Relaxed crystal structures

LaTa2O5N (P21), relaxed in r2SCAN:
{"group": "P2_1", "cell": {"a": 5.508, "b": 11.182, "c": 7.665, "beta": 90.1}, "sites": [["La", "2a", 0.2038, 0, -0.0008], ["La", "2a", 0.2912, 0.9258, 0.5009], ["Ta", "2a", 0.2072, 0.3189, 0.2525], ["Ta", "2a", 0.2222, 0.3249, 0.747], ["Ta", "2a", 0.2864, 0.6178, 0.7436], ["Ta", "2a", 0.2912, 0.61, 0.253], ["O", "2a", 0.0248, 0.496, 0.2853], ["O", "2a", 0.0307, 0.4921, 0.7165], ["O", "2a", 0.1059, 0.3474, 0.9994], ["O", "2a", 0.1199, 0.7556, 0.2987], ["O", "2a", 0.2089, 0.6099, 0.0012], ["O", "2a", 0.3789, 0.1739, 0.1916], ["O", "2a", 0.3818, 0.1762, 0.809], ["O", "2a", 0.3998, 0.5907, 0.4989], ["O", "2a", 0.4749, 0.4468, 0.2139], ["O", "2a", 0.4885, 0.4375, 0.788], ["N", "2a", 0.1245, 0.7603, 0.6997], ["N", "2a", 0.2979, 0.3216, 0.5008]]}

La2W3O12 (C2/c), relaxed in r2SCAN:
{"group": "C2/c", "cell": {"a": 7.903, "b": 11.847, "c": 11.753, "beta": 109.92}, "sites": [["La", "8f", 0.3356, 0.3764, 0.404], ["W", "4e", 0, 0.132, 0.25], ["W", "8f", 0.1422, 0.3963, 0.0464], ["O", "8f", 0.1606, 0.0457, 0.2197], ["O", "8f", 0.1231, 0.2096, 0.3854], ["O", "8f", 0.2209, 0.3279, 0.19], ["O", "8f", 0.3568, 0.4498, 0.0382], ["O", "8f", 0.0541, 0.2887, 0.9412], ["O", "8f", 0.941, 0.4626, 0.0732]]}

TlLaSiO4 (P212121), relaxed in r2SCAN:
{"group": "P2_12_12_1", "cell": {"a": 7.436, "b": 5.655, "c": 9.641}, "sites": [["Tl", "4a", 0.6595, 0.2353, 0.1679], ["La", "4a", -0.0012, 0.2722, 0.4501], ["Si", "4a", 0.2222, 0.2328, 0.1679], ["O", "4a", 0.0084, 0.1676, 0.1875], ["O", "4a", 0.2993, 0.2547, 0.3273], ["O", "4a", 0.2559, 0.4834, 0.0864], ["O", "4a", 0.3022, 0.0061, 0.0814]]}

Tl2La2GeSiO8 (P21), relaxed in r2SCAN:
{"group": "P2_1", "cell": {"a": 7.427, "b": 5.757, "c": 9.746, "beta": 89.9}, "sites": [["Tl", "2a", 0.6641, 0.2353, 0.9188], ["Tl", "2a", 0.166, 0.2701, 0.5845], ["La", "2a", 0.998, 0.2757, 0.1968], ["La", "2a", 0.4982, 0.2299, 0.2938], ["Si", "2a", 0.225, 0.234, 0.9181], ["Ge", "2a", 0.7248, 0.2708, 0.5815], ["O", "2a", 0.0121, 0.1647, 0.94], ["O", "2a", 0.3042, 0.2584, 0.0749], ["O", "2a", 0.2552, 0.4816, 0.8375], ["O", "2a", 0.3064, 0.0127, 0.8313], ["O", "2a", 0.4992, 0.3594, 0.5547], ["O", "2a", 0.8045, 0.2422, 0.4117], ["O", "2a", 0.7556, 0.0085, 0.6705], ["O", "2a", 0.8057, 0.5089, 0.6768]]}

TlLa2NbW2O12 (C2/c), relaxed in r2SCAN:
{"group": "C2/c", "cell": {"a": 7.742, "b": 12.086, "c": 12.12, "beta": 107.08}, "sites": [["Tl", "4e", 0, 0.6144, 0.25], ["La", "8f", 0.3267, 0.373, 0.4168], ["Nb", "4e", 0, 0.1196, 0.25], ["W", "8f", 0.1741, 0.3601, 0.0781], ["O", "8f", 0.158, 0.0286, 0.2068], ["O", "8f", 0.1293, 0.1994, 0.384], ["O", "8f", 0.2691, 0.2955, 0.2145], ["O", "8f", 0.3321, 0.4527, 0.0428], ["O", "8f", 0.0742, 0.2668, 0.9606], ["O", "8f", 0.9886, 0.4354, 0.0969]]}

TlLa2VMo2O12 (C2/c), relaxed in r2SCAN:
{"group": "C2/c", "cell": {"a": 7.712, "b": 12.214, "c": 11.901, "beta": 109.18}, "sites": [["Tl", "4e", 0, 0.6187, 0.25], ["La", "8f", 0.3308, 0.3754, 0.4208], ["V", "4e", 0, 0.1181, 0.25], ["Mo", "8f", 0.1736, 0.3649, 0.0801], ["O", "8f", 0.1442, 0.0363, 0.2066], ["O", "8f", 0.1275, 0.1958, 0.3748], ["O", "8f", 0.2903, 0.3039, 0.218], ["O", "8f", 0.3289, 0.4494, 0.035], ["O", "8f", 0.0667, 0.269, 0.9659], ["O", "8f", 0.9908, 0.4376, 0.1027]]}

TlLa2VMo2O12 (C2/c), relaxed in PBEsol:
{"group": "C2/c", "cell": {"a": 7.647, "b": 12.115, "c": 11.818, "beta": 108.81}, "sites": [["Tl", "4e", 0, 0.6173, 0.25], ["La", "8f", 0.3302, 0.3753, 0.4205], ["V", "4e", 0, 0.1183, 0.25], ["Mo", "8f", 0.1753, 0.3633, 0.0797], ["O", "8f", 0.1461, 0.0356, 0.2068], ["O", "8f", 0.1272, 0.1963, 0.3757], ["O", "8f", 0.2901, 0.3025, 0.2191], ["O", "8f", 0.331, 0.4503, 0.0353], ["O", "8f", 0.0679, 0.2672, 0.9635], ["O", "8f", 0.9902, 0.4367, 0.1017]]}

TlLa2Mo2O8(AsO4) (C2/c), relaxed in r2SCAN:
{"group": "C2/c", "cell": {"a": 7.707, "b": 12.191, "c": 11.901, "beta": 109.28}, "sites": [["Tl", "4e", 0, 0.6184, 0.25], ["La", "8f", 0.3324, 0.378, 0.4172], ["As", "4e", 0, 0.1125, 0.25], ["Mo", "8f", 0.1719, 0.3657, 0.0802], ["O", "8f", 0.1497, 0.0316, 0.2109], ["O", "8f", 0.118, 0.1905, 0.3714], ["O", "8f", 0.2875, 0.3018, 0.2166], ["O", "8f", 0.33, 0.4488, 0.035], ["O", "8f", 0.0644, 0.2702, 0.9658], ["O", "8f", 0.9878, 0.4377, 0.1026]]}

TlLa2VMo2O12 (P4/nbm), relaxed in r2SCAN:
{"group": "P4/nbm", "origin": 1, "cell": {"a": 5.823, "c": 15.717}, "sites": [["Tl", "2a", 0, 0, 0], ["La", "4g", 0, 0, 0.3485], ["V", "2d", 0, 0.5, 0.5], ["Mo", "4h", 0, 0.5, 0.1892], ["O", "8m", 0.1615, 0.6615, 0.4302], ["O", "8m", 0.6692, 0.1692, 0.2657], ["O", "8m", 0.1657, 0.6657, 0.1215]]}

TlLa2VMo2O12 (P-1), relaxed in r2SCAN:
{"group": "P-1", "cell": {"a": 5.332, "b": 7.082, "c": 16.882, "alpha": 111.68, "beta": 90.62, "gamma": 112.21}, "sites": [["Tl", "2i", 0.6348, 0.2492, 0.4602], ["La", "2i", 0.6369, 0.2523, 0.1112], ["La", "2i", 0.6182, 0.248, 0.8073], ["V", "2i", 0.1219, 0.2463, 0.9601], ["Mo", "2i", 0.1353, 0.2492, 0.2719], ["Mo", "2i", 0.1398, 0.281, 0.6535], ["O", "2i", 0.3155, 0.3991, 0.9066], ["O", "2i", 0.0844, 0.4057, 0.0606], ["O", "2i", 0.2946, 0.0975, 0.9761], ["O", "2i", 0.7972, 0.0893, 0.8991], ["O", "2i", 0.3612, 0.3993, 0.2144], ["O", "2i", 0.0867, 0.4101, 0.3701], ["O", "2i", 0.2511, 0.0579, 0.2845], ["O", "2i", 0.7978, 0.0972, 0.2043], ["O", "2i", 0.3647, 0.4664, 0.6158], ["O", "2i", 0.0403, 0.4244, 0.7559], ["O", "2i", 0.3146, 0.127, 0.674], ["O", "2i", 0.8554, 0.1028, 0.5727]]}

TlLa2NbMo2O12 (P-1), relaxed in r2SCAN:
{"group": "P-1", "cell": {"a": 5.373, "b": 7.038, "c": 17.222, "alpha": 112.26, "beta": 91.4, "gamma": 112.28}, "sites": [["Tl", "2i", 0.6348, 0.2538, 0.4622], ["La", "2i", 0.6202, 0.2403, 0.1159], ["La", "2i", 0.6319, 0.2549, 0.8006], ["Nb", "2i", 0.1408, 0.2733, 0.9645], ["Mo", "2i", 0.1245, 0.2383, 0.2723], ["Mo", "2i", 0.1428, 0.2788, 0.65], ["O", "2i", 0.3918, 0.4341, 0.9127], ["O", "2i", 0.0398, 0.4242, 0.0657], ["O", "2i", 0.287, 0.088, 0.9823], ["O", "2i", 0.8075, 0.0959, 0.8884], ["O", "2i", 0.3421, 0.3916, 0.2167], ["O", "2i", 0.0733, 0.4078, 0.3667], ["O", "2i", 0.2504, 0.0588, 0.291], ["O", "2i", 0.7888, 0.0735, 0.202], ["O", "2i", 0.3702, 0.4629, 0.6138], ["O", "2i", 0.0608, 0.4268, 0.7534], ["O", "2i", 0.3112, 0.119, 0.6682], ["O", "2i", 0.8516, 0.1014, 0.5705]]}

TlLa2TaMo2O12 (P-1), relaxed in r2SCAN:
{"group": "P-1", "cell": {"a": 5.242, "b": 6.965, "c": 17.539, "alpha": 112.32, "beta": 93.43, "gamma": 110.87}, "sites": [["Tl", "2i", 0.63, 0.2531, 0.4609], ["La", "2i", 0.6035, 0.2298, 0.115], ["La", "2i", 0.6446, 0.2533, 0.8004], ["Ta", "2i", 0.1591, 0.3071, 0.9697], ["Mo", "2i", 0.1219, 0.249, 0.2742], ["Mo", "2i", 0.1508, 0.283, 0.6509], ["O", "2i", 0.4429, 0.4437, 0.9177], ["O", "2i", -0.0044, 0.4309, 0.0621], ["O", "2i", 0.2843, 0.0977, 0.982], ["O", "2i", 0.8287, 0.1046, 0.888], ["O", "2i", 0.3195, 0.385, 0.2125], ["O", "2i", 0.0653, 0.4243, 0.3652], ["O", "2i", 0.2433, 0.0634, 0.2939], ["O", "2i", 0.7736, 0.0784, 0.206], ["O", "2i", 0.3913, 0.474, 0.6215], ["O", "2i", 0.0775, 0.4208, 0.7554], ["O", "2i", 0.3233, 0.1158, 0.6655], ["O", "2i", 0.855, 0.105, 0.5693]]}

TlLa2NbMo2O12 (P-1), relaxed in r2SCAN:
{"group": "P-1", "cell": {"a": 5.415, "b": 7.048, "c": 34.238, "alpha": 112.26, "beta": 90.75, "gamma": 112.59}, "sites": [["Tl", "2i", 0.6353, 0.2461, 0.3094], ["Tl", "2i", 0.6347, 0.2601, 0.6532], ["La", "2i", 0.6245, 0.2512, 0.9803], ["La", "2i", 0.6275, 0.2358, 0.1362], ["La", "2i", 0.6272, 0.2461, 0.4777], ["La", "2i", 0.6259, 0.2626, 0.8223], ["Nb", "2i", 0.1299, 0.2479, 0.0588], ["Nb", "2i", 0.1284, 0.266, 0.9025], ["Mo", "2i", 0.1287, 0.2287, 0.2142], ["Mo", "2i", 0.1268, 0.2476, 0.558], ["Mo", "2i", 0.1419, 0.2744, 0.4035], ["Mo", "2i", 0.14, 0.2856, 0.7468], ["O", "2i", 0.3737, 0.4202, 0.0341], ["O", "2i", 0.0506, 0.4112, 0.1103], ["O", "2i", 0.2903, 0.0776, 0.0701], ["O", "2i", 0.7977, 0.0777, 0.0205], ["O", "2i", 0.3706, 0.4319, 0.8767], ["O", "2i", 0.0512, 0.428, 0.9545], ["O", "2i", 0.2803, 0.0889, 0.9132], ["O", "2i", 0.7928, 0.0991, 0.8656], ["O", "2i", 0.35, 0.3866, 0.187], ["O", "2i", 0.0745, 0.3958, 0.2616], ["O", "2i", 0.2558, 0.0512, 0.2236], ["O", "2i", 0.799, 0.0638, 0.1783], ["O", "2i", 0.3493, 0.3994, 0.5301], ["O", "2i", 0.0804, 0.417, 0.606], ["O", "2i", 0.2465, 0.063, 0.5662], ["O", "2i", 0.7935, 0.0869, 0.5236], ["O", "2i", 0.3665, 0.458, 0.3847], ["O", "2i", 0.0562, 0.4232, 0.455], ["O", "2i", 0.3107, 0.116, 0.4127], ["O", "2i", 0.8535, 0.0956, 0.364], ["O", "2i", 0.3664, 0.4681, 0.728], ["O", "2i", 0.0543, 0.4353, 0.7983], ["O", "2i", 0.3057, 0.1267, 0.7565], ["O", "2i", 0.8521, 0.1084, 0.7071]]}

TlLa2NbMo2O12 (P4/nbm), relaxed in r2SCAN:
{"group": "P4/nbm", "origin": 1, "cell": {"a": 5.761, "c": 16.2}, "sites": [["Tl", "2a", 0, 0, 0], ["La", "4g", 0, 0, 0.3416], ["Nb", "2d", 0, 0.5, 0.5], ["Mo", "4h", 0, 0.5, 0.185], ["O", "8m", 0.1765, 0.6765, 0.4257], ["O", "8m", 0.6697, 0.1697, 0.26], ["O", "8m", 0.1675, 0.6675, 0.1193]]}
